Relaxed crystal structures

Na5GaGe2 (P21/m), relaxed in r2SCAN:
{"group": "P2_1/m", "cell": {"a": 5.585, "b": 9.203, "c": 8.22, "beta": 98.04}, "sites": [["Na", "2e", 0.0672, 0.25, 0.4827], ["Na", "4f", 0.1824, 0.5727, 0.8853], ["Na", "4f", 0.4043, 0.5765, 0.311], ["Ga", "2e", 0.3087, 0.25, 0.0949], ["Ge", "2e", 0.0678, 0.25, 0.8394], ["Ge", "2e", 0.5405, 0.25, 0.355]]}

Na3AuGe4 (Pmmn), relaxed in r2SCAN:
{"group": "Pmmn", "origin": 2, "cell": {"a": 6.143, "b": 10.43, "c": 6.02}, "sites": [["Na", "2a", 0.25, 0.25, 0.097], ["Na", "4e", 0.25, 0.0136, 0.6658], ["Au", "2b", 0.25, 0.75, 0.8198], ["Ge", "4e", 0.25, 0.6167, 0.1808], ["Ge", "4f", 0.5255, 0.25, 0.5489]]}
